Relaxed structures from a DFT study of the etch step (*O)3Si(CH3) + H2O(g) → (*O)3Si(OH) + CH4(g) (H2O replacing CH3) on amorphous SiO2 with 4.1 Si-CH3 per nm²

They can include metastable forms, forms that only their symmetry keeps from distorting, and reference structures, such as a clean host or a free molecule. Many lattices were held, and may come from another functional. Learned potentials proposed many of the starting structures, and made any amorphous part.

A slab (5 C, 22 H, 55 O and 29 Si atoms), relaxed in r2SCAN+rVV10 with the first 34 atoms held:
111
Lattice="12.0481 0 0 -0.1842 12.0409 0 0 0 25" pbc="T T F"
H 6.495 8.504 6
H 1.397 2.37 6.221
H 5.891 4.253 6.189
H 11.44 11.547 6.235
O 0.269 11.591 6.618
O 0.771 2.226 6.933
O 8.161 3.645 7.092
H 10.633 4.226 7.212
Si 6.606 3.958 7.436
Si 6.571 8.685 7.449
Si 0.771 0.764 7.654
O 7.192 10.182 7.744
H 2.94 4.14 7.884
Si 9.444 3.98 8.027
O 5.941 2.668 8.148
O 7.549 7.546 8.092
O 5.076 8.57 8.086
O 2.237 0.405 8.21
O 6.488 5.182 8.481
O 9.145 0.083 8.704
O 11.695 0.874 8.784
O 9.067 5.368 8.81
O 3.884 10.753 8.875
O 9.703 2.679 8.951
Si 7.654 6.183 8.968
Si 7.948 10.878 9.001
Si 3.326 0.06 9.347
Si 10.2 1.178 9.301
Si 4.285 9.267 9.312
O 8.806 9.659 9.647
O 2.968 8.441 9.835
O 6.863 11.426 10.101
O 5.329 9.28 10.562
O 2.308 11.819 10.685
Si 3.002 4.307 9.335
O 2.991 5.9 9.483
O 4.469 1.165 9.659
Si 5.356 2.518 9.662
O 4.372 3.748 9.988
O 1.786 3.623 10.167
O 7.331 6.45 10.529
Si 2.846 7.032 10.598
O 6.527 2.621 10.793
O 10.352 1.093 10.9
Si 9.212 9.48 11.208
O 1.416 6.816 11.338
O 10.688 10.052 11.444
O 11.719 3.287 11.581
O 4.139 7.035 11.592
Si 1.29 3.343 11.687
O 9.045 7.967 11.715
Si 7.109 11.464 11.713
O 9.032 3.152 11.811
Si 10.456 2.342 11.929
Si 4.987 8.397 11.919
O 7.966 0.84 12.026
Si 7.592 2.403 11.992
Si 7.708 7.077 11.969
Si 2.022 0.32 12.129
O 8.179 10.338 12.1
O 1.974 1.954 12.217
O 0.334 11.856 12.351
O 6.428 7.954 12.513
O 1.675 4.597 12.679
Si 1.173 6.154 12.808
Si 11.453 10.611 12.75
O 5.894 11.294 12.77
O 4 9.265 12.862
O 8.063 5.98 13.076
O 0.329 9.361 13.196
O 2.788 11.666 13.246
O 10.755 1.781 13.404
O 7.042 2.702 13.494
O 11.726 6.185 13.451
O 1.957 7.206 13.792
Si 3.384 10.316 13.937
O 10.413 11.201 13.866
H 8.909 3.463 14.229
H 10.421 4.274 14.287
Si 1.161 8.548 14.325
Si 5.988 11.229 14.433
Si 10.32 0.663 14.494
Si 8.561 5.824 14.637
H 7.07 9.094 14.716
H 8.299 10.351 14.732
O 8.748 0.972 14.798
Si 7.359 1.818 14.846
C 9.448 4.216 14.778
O 2.269 9.58 14.861
O 6.21 0.705 15.004
Si 11.317 6.637 15.008
O 9.725 6.946 14.996
O 4.551 10.702 14.958
C 7.293 10.106 15.064
O 0.061 8.031 15.386
H 6.315 5.363 15.471
C 7.106 6.068 15.74
H 6.706 7.082 15.651
H 0.32 0.723 15.833
H 9.581 3.893 15.81
H 11.961 4.38 15.877
C 11.298 0.831 16.038
O 7.286 2.803 16.135
C 11.928 5.404 16.25
H 7.265 10.105 16.158
H 11.135 1.806 16.504
H 0.893 5.693 16.543
H 11.018 0.057 16.757
H 6.618 2.555 16.779
H 7.371 5.895 16.787
H 11.311 5.417 17.153
